Relaxed structures: Ia-3 Mg3P2(110) on I4/mcm BaTe2(112)

2 cells of Mg3P2(110) on 3 of BaTe2(112), with [001] along [1-31]; the film is strained by +4.3% and −1.9% in the plane and −0.6% along its normal. The learned potential PET-MAD placed the film on the substrate, for up to three pairs of terminations. DFT then relaxed up to 6 Å on each side of the interface, with the rest of the substrate held and the rest of the film rigid, and the same atoms of each slab alone.

The strained slab of Ia-3 Mg3P2(110) alone (120 Mg and 80 P atoms), relaxed in r2SCAN+rVV10:
200
Lattice="6.7786 10.1912 0 -13.5571 10.1912 0 0 0 33.6" pbc="T T F"
P -2.51 8.334 7.11
P -5.9 18.525 7.11
P 1.21 5.934 7.257
P -2.179 16.126 7.257
Mg -2.964 3.196 7.384
Mg -6.7 5.086 7.445
P -5.394 11.05 7.384
P 4.774 11.05 7.384
Mg -6.353 13.387 7.384
Mg -10.089 15.278 7.445
P -8.843 13.122 7.516
P 1.325 13.122 7.516
Mg -10.329 7.957 7.58
Mg -0.161 7.957 7.58
Mg -4.925 8.556 7.58
Mg 5.242 8.556 7.58
Mg -13.031 10.67 7.787
Mg -2.863 10.67 7.787
Mg -7.8 10.813 7.781
Mg 2.368 10.813 7.781
Mg 0.321 4.502 9.079
Mg -3.068 14.694 9.079
P -5.512 6.693 9.2
Mg -2.89 6.909 9.163
P -8.902 16.885 9.2
Mg -6.279 17.1 9.163
Mg -8.011 7.05 9.373
Mg 2.157 7.05 9.373
P -9.12 9.465 9.389
P 1.047 9.465 9.389
Mg -10.106 11.913 9.419
Mg 0.062 11.913 9.419
P -2.209 4.38 9.461
P -5.598 14.571 9.461
P 0.997 2.021 9.686
Mg -4.736 4.214 9.72
P -2.393 12.212 9.686
Mg -8.126 14.405 9.72
Mg -1.582 1.843 9.762
Mg -4.972 12.034 9.762
P 1.046 5.772 11.359
Mg -5.001 7.97 11.382
Mg 5.167 7.97 11.382
Mg -7.948 10.663 11.419
Mg 2.22 10.663 11.419
P -2.343 15.964 11.359
P -2.407 7.928 11.536
Mg -10.098 8.246 11.478
Mg 0.07 8.246 11.478
P -5.796 18.119 11.536
Mg -13.006 10.483 11.639
Mg -2.838 10.483 11.639
P -9.12 12.995 11.584
P 1.048 12.995 11.584
Mg 1.907 3.376 11.736
Mg -1.449 5.433 11.689
P -5.455 10.541 11.75
P 4.713 10.541 11.75
Mg -1.482 13.568 11.736
Mg -4.838 15.624 11.689
Mg -4.896 4.383 13.377
Mg -8.285 14.574 13.377
Mg -8.155 6.739 13.454
Mg 2.013 6.739 13.454
P -8.887 9.339 13.469
P 1.281 9.339 13.469
Mg -1.397 2.112 13.573
Mg -4.786 12.303 13.573
P 1.147 1.813 13.657
P -5.632 6.91 13.657
P 4.536 6.91 13.657
Mg -9.865 11.712 13.742
Mg 0.302 11.712 13.742
P -2.242 12.005 13.657
P -2.375 4.483 13.843
P -5.764 14.675 13.843
Mg -3.109 7.081 13.86
Mg -6.366 9.436 13.938
Mg 3.802 9.436 13.938
Mg -6.499 17.273 13.86
Mg -9.785 8.407 15.634
Mg 0.383 8.407 15.634
Mg -13.162 10.483 15.603
Mg -2.994 10.483 15.603
P -9.194 13.438 15.567
P 0.973 13.438 15.567
Mg 1.769 3.324 15.681
P -5.517 11.006 15.747
P 4.651 11.006 15.747
Mg -1.621 13.516 15.681
Mg -1.17 5.55 15.848
P 1.299 5.881 15.775
Mg -4.56 15.741 15.848
P -2.091 16.072 15.775
Mg -3.329 3.129 15.888
Mg -6.278 5.809 15.912
Mg -6.718 13.321 15.888
Mg -9.668 16 15.912
P -2.129 8.072 15.96
P -5.518 18.263 15.96
Mg -6.48 9.545 17.582
Mg 3.688 9.545 17.582
Mg -9.663 12.004 17.619
Mg 0.505 12.004 17.619
P -12.248 11.858 17.653
P -2.08 11.858 17.653
Mg -3.324 6.77 17.827
Mg -6.714 16.961 17.827
Mg -1.161 1.954 17.897
P -2.241 4.363 17.861
P -9.021 9.458 17.86
P 1.147 9.458 17.86
Mg -4.55 12.145 17.897
P -5.631 14.555 17.861
Mg -8.377 6.91 18.104
Mg 1.791 6.91 18.104
P -5.794 7.058 18.07
P 4.374 7.058 18.07
Mg -11.563 9.371 18.142
Mg -1.395 9.371 18.142
Mg 1.792 2.918 19.81
Mg -1.157 5.596 19.835
P -5.75 10.845 19.764
P 4.418 10.845 19.764
Mg -1.598 13.109 19.81
Mg -4.547 15.787 19.835
Mg -3.319 3.179 19.874
P -9.176 13.037 19.946
P 0.992 13.037 19.946
Mg -6.708 13.37 19.874
Mg -6.253 5.402 20.042
P -2.359 7.912 19.977
Mg -9.642 15.593 20.042
P -5.748 18.103 19.977
Mg -4.879 8.433 20.121
Mg 5.289 8.433 20.121
Mg -8.262 10.513 20.087
Mg 1.906 10.513 20.087
P 1.32 5.482 20.158
P -2.069 15.673 20.158
Mg -11.674 9.479 21.786
Mg -1.506 9.479 21.786
Mg -1.377 1.643 21.863
P -2.111 4.238 21.889
Mg -4.766 11.834 21.863
P -5.5 14.43 21.889
P 1.14 1.816 22.049
Mg -8.201 7.232 21.97
Mg 1.967 7.232 21.97
P -2.249 12.007 22.049
Mg -3.1 6.617 22.112
P -5.654 6.904 22.052
P 4.514 6.904 22.052
Mg -6.489 16.808 22.112
P -9.166 9.589 22.229
P 1.002 9.589 22.229
Mg 0.437 4.35 22.334
Mg -9.892 12.143 22.264
Mg 0.275 12.143 22.264
Mg -2.953 14.541 22.334
Mg -3.071 3.224 24.004
Mg -6.396 5.375 24.014
P -2.426 8.339 23.953
Mg -6.46 13.415 24.004
Mg -9.786 15.566 24.014
P -5.815 18.531 23.953
Mg -5.003 8.382 24.085
Mg 5.165 8.382 24.085
P 1.256 5.957 24.212
P -5.52 10.913 24.156
P 4.648 10.913 24.156
P -2.133 16.148 24.212
Mg 0.476 0.733 24.331
Mg -7.987 10.568 24.335
Mg 2.181 10.568 24.335
Mg -2.913 10.924 24.331
Mg -10.122 8.295 24.372
Mg 0.046 8.295 24.372
P -9.001 13.099 24.458
P 1.167 13.099 24.458
Mg 0.274 4.25 25.741
Mg -2.892 6.644 25.705
Mg -3.116 14.441 25.741
Mg -6.282 16.835 25.705
P -5.393 6.706 26.073
Mg -7.713 7.471 26.07
Mg 2.455 7.471 26.07
Mg -10.334 11.517 26.099
Mg -0.166 11.517 26.099
P -8.782 16.897 26.073
P -2.247 4.282 26.233
P -5.637 14.473 26.233
Mg -1.486 1.869 26.339
Mg -4.718 4.336 26.326
P -9.042 9.454 26.314
P 1.126 9.454 26.314
Mg -4.875 12.06 26.339
Mg -8.107 14.527 26.326
P 0.93 1.986 26.471
P -2.459 12.177 26.471
